Relaxed structures from a DFT study of interstitial H near the interface of amorphous SiO2 on amorphous InGaZnO4 (model 2)

They can include metastable forms and reference structures, such as a clean host or a free molecule. Learned potentials proposed many of the starting structures, and made any amorphous part.

A periodic cell (Ga20HIn20O150Si35Zn20, charge -1), relaxed in r2SCAN:
246
Lattice="11 0 0 0 11 0 0 0 26.7144" pbc="T T T"
O 6.986 1.438 0.123
In 8.382 5.851 0.131
In 0.015 8.994 0.062
O 3.47 9.042 0.124
Zn 8.995 1.103 0.22
O 7.22 3.977 0.484
Zn 10.66 3.507 0.609
O 6.676 7.005 0.716
O 6.805 9.598 0.958
O 9.758 10.492 0.958
Ga 2.545 10.522 1.101
O 9.699 7.71 1.195
Zn 2.645 7.549 1.259
Zn 6.074 0.391 1.472
O 9.477 2.361 1.731
O 3.939 6.218 1.66
O 4.224 0.007 1.802
Zn 2.291 2.539 1.765
O 1.421 9.162 1.788
O 0.962 4.042 1.996
O 1.586 0.829 2.123
O 9.033 5.285 2.084
In 8.504 9.162 2.26
Zn 10.526 0.711 2.436
Zn 10.664 6.5 2.362
In 7.848 3.398 2.552
In 5.69 6.648 2.582
O 3.582 3.333 2.855
O 1.456 6.811 2.901
O 6.53 1.82 3.147
In 2.826 5.222 3.183
O 7.455 7.596 3.443
Ga 4.489 10.199 3.468
O 8.894 10.784 3.505
O 6.695 5.01 3.61
Ga 1.572 8.555 3.635
O 3.477 8.693 3.683
O 6.304 10.146 3.737
In 0.035 3.616 3.831
Ga 8.447 5.926 3.849
Zn 4.765 2.338 3.97
O 0.113 1.617 4.208
Zn 1.862 0.799 4.276
Ga 7.306 0.61 4.426
O 9.07 4.026 4.375
O 4.406 6.228 4.409
O 10.039 6.694 4.391
O 3.805 0.594 4.471
O 0.86 9.99 4.6
Zn 10.041 0.076 5.13
O 1.557 4.619 5.052
Zn 6.845 8.632 5.105
Ga 5.691 5.104 5.314
O 4.547 3.577 5.547
Ga 3.673 7.678 5.451
O 1.752 7.759 5.525
O 8.582 1.333 5.6
O 4.982 8.986 5.941
Ga 2.75 3.574 6.116
In 0.219 6.304 6.107
O 6.617 6.709 6.11
O 8.262 9.553 6.079
O 6.137 0.944 6.174
O 2.313 1.76 6.261
In 8.991 3.227 6.4
O 6.991 4.202 6.41
In 4.256 0.053 6.493
Ga 1.04 9.456 6.454
O 10.931 10.95 6.919
O 3.944 6.642 7.027
O 9.504 5.287 7.125
O 2.642 9.863 7.247
Zn 7.822 0.368 7.261
Zn 6.101 2.656 7.255
Ga 7.685 5.773 7.329
Ga 0.85 1.457 7.41
O 10.848 2.994 7.4
O 10.832 8.289 7.435
Zn 5.526 7.731 7.481
Ga 9.014 8.814 7.554
O 2.798 4.069 7.877
O 8.01 2.239 8.11
O 1.045 6.069 8.188
Ga 2.944 5.902 8.355
O 8.161 7.392 8.366
O 4.388 0.6 8.562
Zn 10.939 4.497 8.629
O 8.352 10.115 8.762
Zn 3.314 2.466 8.859
O 5.386 3.028 9.007
O 1.624 1.41 9.087
O 7.158 5.224 9.085
O 5.383 8.721 9.051
Ga 0.644 7.786 9.216
In 3.497 9.694 9.154
O 2.558 7.722 9.554
Ga 8.575 2.69 9.783
O 4.126 5.706 9.816
Ga 8.69 6.158 9.812
Ga 5.62 4.61 9.925
O 0.511 9.553 10.017
Zn 9.85 10.549 9.954
O 9.47 4.368 10.145
O 9.918 1.485 10.184
O 10.313 7.046 10.246
In 7.039 8.938 10.252
In 5.239 1.29 10.418
Ga 0.655 1.981 10.517
O 3.658 2.61 10.846
O 1.017 3.785 10.872
O 3.495 10.6 11.048
O 7.34 2.159 11.092
Ga 3.669 7.079 11.101
O 7.872 7.113 11.189
O 6.113 10.592 11.336
O 8.764 9.732 11.496
Ga 2.728 3.904 11.646
In 1.566 10.109 11.733
O 5.854 4.723 11.776
Zn 10.562 4.681 11.891
O 5.275 7.824 11.864
O 0.873 1.081 12.102
O 2.934 5.69 12.219
In 9.654 7.938 12.231
O 2.697 8.276 12.285
In 7.723 0.42 12.352
Zn 6.884 3.365 12.659
In 4.436 9.643 12.708
In 6.672 6.406 12.758
O 10.747 6.283 12.88
Zn 1.44 7.046 13.128
O 0.292 9.054 13.327
O 2.624 3.413 13.439
O 6.236 1.774 13.49
O 10.325 3.43 13.62
O 8.043 4.704 13.566
O 2.421 10.519 13.811
O 8.938 0.69 13.914
In 0.976 2.1 13.873
O 8.148 7.577 13.853
In 3.488 5.112 14.206
O 5.541 10.421 14.254
O 5.291 6.248 14.444
Si 1.132 9.86 14.489
Si 9.16 4.064 14.572
Si 5.63 0.947 14.747
O 0.161 0.062 15.04
O 2.172 6.502 15.072
O 4.191 1.566 15.206
Si 9.526 10.959 15.183
Si 8.161 8.098 15.374
O 8.999 9.462 15.417
O 8.306 3.017 15.487
O 1.655 2.466 15.743
O 9.854 4.992 15.749
Si 5.307 7.256 15.737
O 4.023 8.239 15.696
O 1.439 8.926 15.778
O 6.605 8.173 15.858
Si 2.505 7.756 16.042
O 6.593 1.113 16.071
Si 3.195 2.44 16.089
O 3.899 4.014 16.141
Si 7.976 1.824 16.509
O 8.828 7.201 16.539
O 9.186 0.757 16.551
O 5.132 6.238 17.001
Si 9.392 5.801 17.062
Si 4.663 4.753 17.412
O 3.234 1.983 17.641
O 2.487 7.455 17.632
O 5.916 3.893 17.884
O 8.268 5.032 17.945
O 7.944 2.381 18.038
O 10.566 6.148 18.142
O 0.801 0.78 18.332
Si 7.398 3.807 18.526
O 3.637 4.832 18.642
Si 2.068 1.787 18.718
O 1.411 3.174 19.227
Si 2.542 7.896 19.173
O 9.917 9.754 19.197
O 2.957 9.44 19.408
Si 10.897 0.073 19.469
Si 10.865 6.499 19.685
O 1.093 7.539 19.8
O 2.91 1.075 19.916
O 3.614 7.042 20.017
O 7.368 3.871 20.144
Si 3.794 5.446 20.133
O 9.918 1.132 20.23
O 9.662 7.395 20.407
O 0.135 5.119 20.493
Si 9.426 8.974 20.544
Si 2.567 10.606 20.471
Si 1.275 3.958 20.638
O 0.958 10.536 20.59
O 5.265 5.279 20.715
H 7.19 8.208 20.889
O 2.664 4.713 21.019
O 7.713 9.02 20.974
Si 6.484 4.459 21.371
O 7.752 0.542 21.716
Si 9.388 0.631 21.677
O 0.987 2.821 21.744
O 9.774 9.995 21.762
O 3.253 10.457 21.893
O 5.852 3.257 22.232
O 7.317 5.519 22.239
O 5.688 9.811 22.342
Si 7.241 10.131 22.327
O 9.993 1.532 22.843
Si 4.394 10.589 23.007
Si 0.422 2.273 23.155
O 4.951 1.068 23.303
O 8.573 7.57 23.294
O 9.636 5.226 23.37
Si 8.21 5.983 23.523
Si 5.311 2.619 23.604
O 7.952 9.956 23.74
O 1.326 1.224 23.996
O 3.933 3.297 24.149
O 0.34 3.513 24.14
O 0.997 5.991 24.252
O 3.821 9.904 24.32
Si 8.852 8.735 24.41
Si 10.76 4.965 24.488
O 6.476 2.817 24.712
O 3.273 7.337 24.783
O 10.351 9.069 24.784
O 7.55 5.72 24.93
Si 2.105 6.366 25.379
O 5.591 8.468 25.443
Si 3.988 8.68 25.376
Si 1.178 1.261 25.645
Si 3.462 3.488 25.699
O 8.115 8.336 25.79
O 2.797 4.945 25.868
O 10.204 4.937 26.019
O 10.749 1.829 26.138
O 2.349 2.361 26.194
O 1.532 10.804 26.229
Si 6.383 2.889 26.352
O 4.767 3.136 26.616
O 1.329 7.137 26.557
Si 6.707 8.396 26.594

A periodic cell (Ga20HIn20O150Si35Zn20, charge +1), relaxed in r2SCAN:
246
Lattice="11 0 0 0 11 0 0 0 26.7144" pbc="T T T"
In 0.011 8.993 0.055
O 3.468 9.055 0.132
Zn 9.006 1.13 0.24
O 6.996 1.472 0.15
In 8.403 5.858 0.185
O 7.222 3.991 0.536
Zn 10.679 3.509 0.626
O 6.68 6.99 0.748
O 6.8 9.58 0.932
O 9.742 10.489 0.952
Ga 2.532 10.516 1.102
O 9.679 7.72 1.21
Zn 6.007 0.35 1.329
Zn 2.657 7.563 1.26
Zn 2.313 2.529 1.74
O 3.94 6.224 1.677
O 4.215 0.015 1.816
O 9.503 2.376 1.785
O 1.412 9.163 1.808
O 0.98 4.05 2.02
O 1.592 0.826 2.144
O 9.064 5.289 2.127
In 8.48 9.179 2.254
Zn 10.543 0.692 2.439
Zn 10.673 6.529 2.371
In 7.853 3.4 2.576
In 5.695 6.629 2.597
O 3.538 3.317 2.916
O 1.458 6.814 2.92
O 6.538 1.866 3.209
In 2.809 5.219 3.176
O 7.458 7.598 3.448
Ga 4.51 10.209 3.477
O 8.909 10.781 3.507
O 6.717 5.017 3.63
Ga 1.589 8.56 3.642
O 3.493 8.701 3.692
O 6.324 10.15 3.735
In 0.024 3.585 3.806
Ga 8.46 5.933 3.869
Zn 4.774 2.346 3.994
O 0.122 1.608 4.229
Zn 1.879 0.805 4.282
Ga 7.317 0.623 4.424
O 9.097 4.03 4.402
O 4.409 6.223 4.403
O 10.045 6.705 4.416
O 3.821 0.591 4.49
O 0.877 9.988 4.61
Zn 10.044 0.066 5.139
O 1.519 4.615 5.054
Zn 6.861 8.643 5.106
Ga 5.689 5.106 5.327
Ga 3.684 7.68 5.448
O 1.76 7.75 5.534
O 8.592 1.334 5.607
O 4.534 3.597 5.56
O 5 8.985 5.937
Ga 2.734 3.587 6.115
In 0.215 6.312 6.127
O 6.626 6.704 6.095
O 8.285 9.554 6.074
O 6.149 0.944 6.186
O 2.311 1.776 6.253
In 9.003 3.224 6.418
O 7 4.197 6.398
In 4.279 0.044 6.503
Ga 1.053 9.461 6.459
O 10.944 10.952 6.918
O 3.962 6.634 7.01
O 9.516 5.287 7.098
O 2.66 9.859 7.244
Zn 7.837 0.367 7.269
Zn 6.12 2.655 7.258
Ga 7.702 5.771 7.309
Ga 0.853 1.462 7.406
O 10.861 3.006 7.407
O 10.836 8.294 7.425
Zn 5.544 7.722 7.474
Ga 9.016 8.817 7.561
O 2.785 4.088 7.872
O 8.014 2.24 8.113
O 1.043 6.069 8.169
Ga 2.947 5.927 8.346
O 8.166 7.381 8.334
O 4.399 0.604 8.559
Zn 10.995 4.474 8.686
Zn 3.313 2.481 8.846
O 8.342 10.107 8.762
O 5.379 3.042 8.989
O 5.39 8.727 9.025
O 1.64 1.41 9.072
O 7.165 5.219 9.053
Ga 0.637 7.796 9.211
In 3.51 9.698 9.155
O 2.55 7.726 9.52
Ga 8.575 2.678 9.795
O 4.142 5.732 9.791
Ga 8.686 6.154 9.797
Ga 5.628 4.624 9.907
O 0.476 9.555 10.011
Zn 9.806 10.554 9.994
O 9.938 1.487 10.145
O 9.465 4.363 10.135
O 10.302 7.045 10.215
In 7.002 8.931 10.282
In 5.245 1.325 10.413
Ga 0.668 1.976 10.503
O 3.656 2.622 10.824
O 1.014 3.802 10.803
O 3.47 10.587 11.034
O 7.33 2.142 11.083
Ga 3.678 7.072 11.101
O 7.86 7.109 11.16
O 6.072 10.611 11.291
O 8.707 9.726 11.5
Ga 2.715 3.905 11.632
O 5.886 4.728 11.738
In 1.544 10.109 11.714
O 5.283 7.855 11.835
Zn 10.555 4.662 11.898
O 0.888 1.095 12.086
O 2.956 5.678 12.205
In 9.64 7.937 12.224
O 2.687 8.26 12.249
In 7.617 0.386 12.416
Zn 6.917 3.381 12.655
In 4.377 9.636 12.732
O 10.756 6.291 12.833
In 6.673 6.405 12.751
Zn 1.445 7.038 13.136
O 0.284 9.061 13.274
O 2.587 3.411 13.407
O 6.181 1.826 13.465
O 8.066 4.727 13.53
O 10.332 3.459 13.602
O 8.152 7.573 13.815
O 2.429 10.484 13.774
O 8.953 0.703 13.85
In 0.947 2.097 13.877
In 3.461 5.083 14.221
O 5.589 10.464 14.165
O 5.269 6.228 14.387
Si 1.122 9.851 14.457
Si 9.167 4.094 14.571
Si 5.608 0.979 14.732
O 0.16 0.071 14.979
O 2.158 6.498 15.049
Si 9.518 10.967 15.136
O 4.154 1.533 15.208
Si 8.151 8.101 15.342
O 8.992 9.467 15.343
O 8.301 3.025 15.44
O 4.009 8.245 15.58
O 1.643 2.48 15.721
Si 5.288 7.254 15.677
O 1.413 8.91 15.732
O 9.848 5.015 15.75
O 6.582 8.178 15.769
O 6.591 1.134 16.029
Si 2.506 7.765 16.014
Si 3.175 2.432 16.101
O 3.897 4.002 16.115
O 9.182 0.769 16.493
Si 7.976 1.84 16.48
O 8.797 7.207 16.51
O 5.097 6.244 16.935
Si 9.389 5.83 17.076
Si 4.66 4.76 17.391
O 2.546 7.51 17.599
O 3.198 2.007 17.651
O 5.929 3.913 17.838
O 7.949 2.388 18.002
O 8.282 5.033 17.952
O 10.548 6.222 18.147
O 0.767 0.825 18.334
Si 7.4 3.808 18.509
O 3.644 4.837 18.622
Si 2.033 1.816 18.741
O 1.388 3.21 19.247
Si 2.599 7.932 19.155
O 9.837 9.838 19.211
O 3.025 9.469 19.409
Si 10.875 0.101 19.483
Si 10.878 6.577 19.695
O 1.154 7.557 19.762
O 2.888 1.109 19.927
O 3.674 7.058 19.973
O 7.34 3.822 20.129
Si 3.797 5.464 20.113
O 9.969 1.198 20.287
O 0.12 5.178 20.496
O 9.732 7.484 20.458
O 0.969 10.505 20.533
Si 2.572 10.624 20.461
Si 1.257 4.018 20.643
Si 9.348 9.054 20.572
O 5.249 5.237 20.723
O 2.65 4.77 21.004
O 7.766 8.987 21.098
Si 6.437 4.375 21.349
Si 9.414 0.662 21.715
O 7.779 0.588 21.757
O 0.988 2.909 21.792
O 9.856 10.056 21.793
O 3.207 10.514 21.916
O 5.802 3.188 22.231
Si 7.237 10.118 22.205
O 7.294 5.37 22.291
O 5.663 9.915 22.316
H 8.176 7.786 22.378
O 10.002 1.577 22.894
Si 4.369 10.614 23.008
Si 0.432 2.306 23.175
O 8.451 7.481 23.28
O 4.863 1.084 23.444
O 9.63 5.21 23.435
Si 5.275 2.624 23.637
Si 8.144 5.79 23.573
O 7.892 9.893 23.69
O 1.337 1.252 24.024
O 3.925 3.363 24.195
O 0.356 3.512 24.221
O 0.974 6.007 24.295
O 3.804 9.872 24.308
Si 8.797 8.778 24.42
Si 10.771 4.958 24.543
O 6.454 2.865 24.741
O 3.258 7.314 24.826
O 10.312 8.993 24.771
O 7.529 5.685 25.003
Si 2.084 6.365 25.419
Si 3.968 8.675 25.37
O 5.566 8.425 25.454
Si 1.179 1.268 25.659
Si 3.453 3.508 25.739
O 8.085 8.27 25.767
O 2.745 4.943 25.948
O 10.201 4.949 26.073
O 10.759 1.835 26.194
O 1.5 10.799 26.246
O 2.36 2.351 26.251
Si 6.374 2.925 26.376
O 1.307 7.153 26.595
Si 6.682 8.357 26.589
O 4.76 3.16 26.669

A periodic cell (Ga20HIn20O150Si35Zn20, charge +1), relaxed in r2SCAN:
246
Lattice="11 0 0 0 11 0 0 0 26.7144" pbc="T T T"
O 6.975 1.446 0.144
In 8.416 5.794 0.129
In 0.001 9.01 0.06
O 3.522 9.039 0.146
Zn 9.01 1.138 0.247
O 7.244 3.956 0.536
Zn 10.717 3.492 0.639
O 6.705 6.916 0.724
O 6.846 9.499 0.844
Zn 5.908 0.171 1.018
O 9.75 10.515 0.973
Ga 2.54 10.504 1.116
O 9.705 7.763 1.248
Zn 2.663 7.553 1.255
O 3.959 6.228 1.683
O 4.228 0.025 1.797
O 9.518 2.38 1.781
Zn 2.345 2.531 1.761
O 1.432 9.158 1.813
O 1.01 4.051 2.027
O 9.083 5.305 2.108
O 1.616 0.829 2.155
In 8.488 9.211 2.259
Zn 10.695 6.556 2.367
Zn 10.559 0.709 2.454
In 7.889 3.423 2.595
In 5.72 6.646 2.587
O 1.482 6.822 2.936
O 3.546 3.325 2.958
In 2.84 5.237 3.195
O 6.593 1.978 3.345
O 7.47 7.628 3.442
Ga 4.557 10.248 3.474
O 8.94 10.803 3.526
O 6.748 5.056 3.643
Ga 1.62 8.577 3.648
O 3.525 8.741 3.7
O 6.366 10.175 3.731
In 0.063 3.607 3.823
Ga 8.485 5.967 3.851
Zn 4.815 2.386 4.025
O 0.154 1.628 4.244
Zn 1.909 0.82 4.285
Ga 7.355 0.654 4.425
O 9.138 4.06 4.408
O 4.436 6.252 4.412
O 10.063 6.732 4.42
O 3.853 0.619 4.49
O 0.906 10.006 4.618
O 1.543 4.64 5.078
Zn 6.883 8.67 5.108
Zn 10.075 0.081 5.154
Ga 5.722 5.138 5.334
Ga 3.714 7.71 5.453
O 1.787 7.772 5.541
O 8.623 1.338 5.639
O 4.561 3.637 5.594
O 5.027 9.011 5.949
Ga 2.761 3.612 6.135
In 0.239 6.338 6.125
O 6.65 6.731 6.118
O 8.308 9.565 6.087
O 6.169 0.961 6.222
O 2.349 1.795 6.276
In 9.02 3.24 6.416
O 7.032 4.223 6.412
In 4.297 0.073 6.512
Ga 1.081 9.479 6.466
O 10.976 10.968 6.933
O 3.977 6.668 7.027
O 9.544 5.308 7.118
Zn 7.849 0.386 7.283
Zn 6.137 2.684 7.266
Ga 7.727 5.792 7.327
O 2.687 9.878 7.255
Ga 0.879 1.483 7.416
O 10.878 3.02 7.409
O 10.861 8.315 7.439
Zn 5.564 7.751 7.484
Ga 9.041 8.835 7.571
O 2.799 4.111 7.894
O 8.033 2.267 8.129
O 1.061 6.095 8.181
Ga 2.966 5.949 8.358
O 8.195 7.402 8.358
O 4.409 0.626 8.58
Zn 10.981 4.51 8.655
O 8.365 10.126 8.776
Zn 3.328 2.503 8.867
O 5.397 3.066 9.004
O 5.412 8.746 9.044
O 1.652 1.437 9.091
O 7.184 5.244 9.074
Ga 0.654 7.814 9.224
In 3.53 9.717 9.167
O 2.568 7.749 9.542
Ga 8.591 2.707 9.806
O 4.155 5.751 9.811
Ga 8.705 6.178 9.819
Ga 5.643 4.647 9.922
O 0.496 9.575 10.028
Zn 9.832 10.577 9.999
O 9.489 4.388 10.147
O 9.945 1.51 10.176
O 10.325 7.067 10.243
In 7.031 8.957 10.287
In 5.268 1.345 10.419
Ga 0.678 2 10.521
O 3.681 2.64 10.848
O 1.034 3.813 10.854
O 7.347 2.174 11.1
Ga 3.686 7.09 11.117
O 3.486 10.604 11.05
O 7.875 7.133 11.183
O 6.096 10.633 11.308
O 8.732 9.75 11.515
Ga 2.736 3.916 11.661
In 1.562 10.125 11.733
O 5.898 4.752 11.758
Zn 10.579 4.695 11.908
O 5.292 7.871 11.856
O 0.899 1.109 12.104
O 2.966 5.696 12.228
In 9.652 7.959 12.243
O 2.7 8.277 12.272
In 7.652 0.42 12.413
Zn 6.92 3.403 12.676
In 4.402 9.659 12.735
In 6.676 6.431 12.769
O 10.76 6.311 12.869
Zn 1.451 7.063 13.15
O 0.298 9.075 13.301
O 2.606 3.426 13.44
O 6.2 1.835 13.482
O 10.344 3.495 13.636
O 8.065 4.753 13.565
O 8.153 7.596 13.841
O 2.443 10.499 13.797
O 8.972 0.734 13.867
In 0.951 2.12 13.885
In 3.463 5.111 14.242
O 5.588 10.472 14.195
O 5.267 6.257 14.419
Si 1.136 9.87 14.479
Si 9.171 4.118 14.596
Si 5.62 0.99 14.746
O 0.171 0.086 15.001
O 2.16 6.52 15.081
O 4.172 1.561 15.226
Si 9.531 10.992 15.151
Si 8.149 8.132 15.362
O 8.986 9.498 15.36
O 8.308 3.043 15.459
O 1.638 2.475 15.74
Si 5.292 7.263 15.721
O 4.013 8.255 15.667
O 9.837 5.036 15.801
O 6.586 8.188 15.811
O 1.422 8.936 15.765
O 6.605 1.142 16.044
Si 3.172 2.439 16.112
O 3.869 4.019 16.145
Si 2.501 7.781 16.053
O 9.198 0.789 16.513
Si 7.986 1.853 16.492
O 8.813 7.253 16.54
O 5.112 6.239 16.972
Si 9.33 5.851 17.102
Si 4.646 4.761 17.417
O 2.491 7.509 17.644
O 3.193 1.997 17.661
O 5.89 3.874 17.858
O 8.199 5.065 17.945
O 7.96 2.407 18.013
O 10.437 6.244 18.258
O 0.763 0.818 18.397
Si 7.366 3.806 18.518
O 3.638 4.861 18.656
Si 2.045 1.807 18.763
Si 2.568 7.947 19.191
O 1.406 3.211 19.266
O 9.931 9.749 19.274
O 2.974 9.482 19.448
Si 10.885 0.098 19.555
Si 10.925 6.517 19.75
O 1.099 7.59 19.805
O 2.91 1.114 19.951
O 3.61 7.064 20.031
O 7.333 3.827 20.132
Si 3.814 5.475 20.15
O 9.897 1.145 20.324
Si 2.576 10.645 20.52
O 0.162 5.153 20.566
Si 9.309 9.138 20.644
O 0.973 10.564 20.637
Si 1.311 3.972 20.688
O 5.28 5.291 20.731
O 9.763 7.461 20.715
O 2.688 4.743 21.047
O 7.729 9.093 20.96
Si 6.473 4.426 21.367
H 9.485 7.154 21.64
Si 9.384 0.677 21.802
O 1.027 2.844 21.798
O 7.766 0.571 21.911
O 9.85 10.065 21.87
O 3.211 10.512 21.965
O 7.386 5.42 22.233
Si 7.231 10.047 22.237
O 5.817 3.254 22.251
O 5.651 9.881 22.317
O 10.026 1.608 22.934
Si 4.397 10.615 23.034
Si 0.488 2.276 23.209
O 8.836 7.353 23.255
O 4.897 1.097 23.408
O 9.648 4.963 23.407
Si 8.263 5.808 23.533
Si 5.29 2.639 23.636
O 7.877 9.694 23.677
O 1.363 1.19 24.037
O 3.926 3.353 24.192
O 0.533 3.499 24.24
O 0.933 6.027 24.286
Si 8.892 8.612 24.348
O 3.865 9.899 24.361
Si 10.8 4.891 24.529
O 6.456 2.851 24.751
O 3.225 7.337 24.804
O 10.339 9.071 24.796
O 7.574 5.628 24.934
Si 2.059 6.377 25.404
O 5.586 8.338 25.425
Si 3.997 8.653 25.376
Si 1.199 1.251 25.675
Si 3.448 3.514 25.732
O 8.151 8.122 25.718
O 2.735 4.952 25.918
O 10.232 4.895 26.059
O 10.775 1.827 26.183
O 2.375 2.344 26.257
O 1.525 10.787 26.266
Si 6.367 2.914 26.382
Si 6.745 8.251 26.519
O 1.305 7.152 26.6
O 4.758 3.18 26.669

A periodic cell (Ga20HIn20O150Si35Zn20, charge +1), relaxed in r2SCAN:
246
Lattice="11 0 0 0 11 0 0 0 26.7144" pbc="T T T"
O 6.971 1.46 0.138
In 0.006 9.018 0.082
O 3.497 9.035 0.132
In 8.433 5.814 0.188
Zn 9.008 1.14 0.254
O 7.243 3.969 0.547
Zn 10.717 3.477 0.655
O 6.709 6.928 0.742
O 6.813 9.511 0.852
Zn 5.905 0.207 1.041
O 9.731 10.504 0.976
Ga 2.535 10.504 1.115
O 9.681 7.743 1.226
Zn 2.655 7.547 1.251
O 3.954 6.226 1.682
O 4.221 0.016 1.8
O 9.507 2.371 1.79
Zn 2.342 2.523 1.768
O 1.424 9.156 1.816
O 1.006 4.041 2.037
O 9.091 5.295 2.141
O 1.608 0.823 2.157
In 8.463 9.208 2.264
Zn 10.682 6.567 2.391
Zn 10.55 0.703 2.467
In 7.881 3.415 2.61
In 5.71 6.639 2.603
O 3.555 3.325 2.945
O 1.478 6.822 2.931
In 2.832 5.23 3.196
O 6.584 1.96 3.337
O 7.467 7.621 3.447
Ga 4.555 10.24 3.478
O 8.937 10.796 3.529
O 6.743 5.049 3.65
Ga 1.622 8.572 3.655
O 3.525 8.732 3.697
O 6.366 10.168 3.73
In 0.058 3.603 3.836
Ga 8.479 5.957 3.88
Zn 4.808 2.38 4.029
O 0.148 1.623 4.246
Zn 1.904 0.816 4.296
Ga 7.348 0.65 4.438
O 9.131 4.053 4.422
O 4.43 6.244 4.414
O 10.059 6.733 4.431
O 3.851 0.611 4.493
O 0.906 10.001 4.621
O 1.542 4.638 5.077
Zn 6.885 8.665 5.117
Zn 10.067 0.072 5.162
Ga 5.714 5.131 5.345
Ga 3.713 7.704 5.459
O 1.787 7.765 5.542
O 8.623 1.338 5.642
O 4.553 3.631 5.592
O 5.027 9.006 5.947
Ga 2.756 3.609 6.14
In 0.233 6.336 6.143
O 6.65 6.725 6.113
O 8.313 9.563 6.086
O 6.172 0.955 6.219
O 2.341 1.793 6.271
In 9.023 3.238 6.434
O 7.025 4.217 6.416
In 4.299 0.067 6.516
Ga 1.081 9.477 6.471
O 10.976 10.966 6.935
O 3.983 6.659 7.026
O 9.54 5.306 7.116
Zn 7.854 0.385 7.293
Zn 6.141 2.676 7.276
Ga 7.725 5.789 7.328
O 2.689 9.872 7.256
Ga 0.878 1.481 7.421
O 10.885 3.024 7.418
O 10.861 8.312 7.439
Zn 5.567 7.747 7.488
Ga 9.039 8.833 7.577
O 2.798 4.111 7.897
O 8.033 2.264 8.135
O 1.063 6.093 8.186
Ga 2.968 5.951 8.363
O 8.19 7.398 8.352
O 4.412 0.626 8.579
Zn 0.009 4.497 8.692
O 8.365 10.123 8.778
Zn 3.331 2.503 8.869
O 5.395 3.064 9.008
O 5.413 8.752 9.04
O 1.657 1.433 9.091
O 7.183 5.24 9.073
Ga 0.656 7.816 9.23
In 3.53 9.719 9.173
O 2.569 7.749 9.54
Ga 8.591 2.704 9.816
O 4.16 5.755 9.811
Ga 8.704 6.176 9.819
Ga 5.645 4.646 9.926
O 0.497 9.578 10.028
Zn 9.826 10.575 10.011
O 9.952 1.509 10.165
O 9.486 4.387 10.152
O 10.32 7.071 10.236
In 7.021 8.954 10.301
In 5.262 1.346 10.431
Ga 0.683 1.999 10.52
O 3.674 2.644 10.847
O 1.032 3.821 10.828
O 7.346 2.169 11.104
Ga 3.691 7.092 11.122
O 3.487 10.608 11.053
O 7.875 7.131 11.181
O 6.091 10.634 11.312
O 8.725 9.75 11.519
Ga 2.731 3.924 11.656
In 1.561 10.13 11.734
O 5.9 4.751 11.758
Zn 10.575 4.689 11.916
O 5.298 7.878 11.854
O 0.902 1.115 12.104
O 2.97 5.699 12.227
In 9.653 7.96 12.246
O 2.702 8.281 12.27
In 7.638 0.415 12.43
Zn 6.926 3.405 12.68
In 4.394 9.659 12.749
In 6.683 6.429 12.773
O 10.769 6.314 12.857
Zn 1.456 7.066 13.16
O 0.299 9.079 13.296
O 2.595 3.433 13.432
O 6.191 1.844 13.483
O 10.344 3.494 13.629
O 8.075 4.757 13.551
O 8.16 7.599 13.837
O 2.442 10.505 13.794
O 8.977 0.745 13.862
In 0.951 2.121 13.892
In 3.463 5.108 14.247
O 5.597 10.483 14.192
O 5.272 6.252 14.412
Si 1.135 9.874 14.478
Si 9.176 4.125 14.593
Si 5.618 1 14.752
O 0.171 0.092 14.996
Si 9.529 0.002 15.149
O 2.165 6.525 15.079
O 4.167 1.559 15.232
O 8.98 9.51 15.349
Si 8.159 8.133 15.361
O 8.304 3.054 15.452
O 4.019 8.263 15.63
O 1.644 2.487 15.74
Si 5.295 7.268 15.71
O 9.847 5.043 15.785
O 6.593 8.186 15.802
O 1.426 8.938 15.758
O 6.605 1.156 16.047
Si 2.511 7.789 16.049
Si 3.175 2.446 16.123
O 3.883 4.021 16.142
O 9.198 0.804 16.507
Si 7.987 1.869 16.494
O 8.835 7.258 16.529
O 5.104 6.25 16.962
Si 9.371 5.862 17.102
Si 4.649 4.773 17.418
O 2.529 7.534 17.636
O 3.194 2.015 17.672
O 5.903 3.905 17.87
O 8.225 5.08 17.937
O 7.962 2.426 18.013
O 10.498 6.232 18.219
O 0.765 0.837 18.377
Si 7.385 3.835 18.517
O 3.632 4.864 18.649
Si 2.034 1.828 18.767
Si 2.578 7.951 19.194
O 9.899 9.802 19.206
O 1.389 3.228 19.263
Si 10.872 0.104 19.519
O 2.989 9.489 19.458
Si 10.866 6.579 19.755
O 1.132 7.569 19.8
O 2.893 1.127 19.956
O 3.649 7.076 20.015
O 7.346 3.857 20.136
Si 3.792 5.483 20.142
O 9.911 1.161 20.312
Si 9.304 9.066 20.546
Si 2.559 10.652 20.511
O 0.124 5.182 20.553
O 9.736 7.484 20.581
O 0.956 10.56 20.606
Si 1.265 4.015 20.671
O 5.25 5.265 20.741
O 7.705 9.094 20.893
O 2.655 4.772 21.036
Si 6.447 4.409 21.359
Si 9.395 0.635 21.763
O 1 2.88 21.794
O 9.817 10.015 21.807
O 7.77 0.573 21.874
O 3.183 10.544 21.97
Si 7.217 10.052 22.145
O 5.821 3.219 22.243
O 7.316 5.41 22.286
O 5.635 9.906 22.263
H 9.401 7.373 22.524
O 10.038 1.545 22.92
Si 4.391 10.619 23.014
Si 0.478 2.261 23.185
O 8.845 7.342 23.332
O 4.903 1.086 23.445
O 9.607 4.946 23.434
Si 5.291 2.632 23.638
Si 8.2 5.713 23.575
O 7.831 9.684 23.618
O 1.371 1.197 24.033
O 3.928 3.354 24.19
O 0.488 3.473 24.241
O 0.889 6.015 24.296
O 3.872 9.88 24.338
Si 8.856 8.736 24.404
Si 10.777 4.863 24.547
O 6.459 2.884 24.75
O 3.19 7.333 24.789
O 10.316 9.147 24.807
O 7.553 5.683 24.99
Si 2.033 6.371 25.398
O 5.556 8.302 25.436
Si 3.973 8.644 25.363
Si 1.196 1.252 25.667
Si 3.443 3.514 25.728
O 8.113 8.175 25.716
O 2.715 4.948 25.908
O 10.207 4.876 26.074
O 10.773 1.819 26.195
O 2.373 2.343 26.256
O 1.518 10.786 26.264
Si 6.367 2.933 26.384
Si 6.707 8.259 26.537
O 1.285 7.154 26.596
O 4.755 3.192 26.667
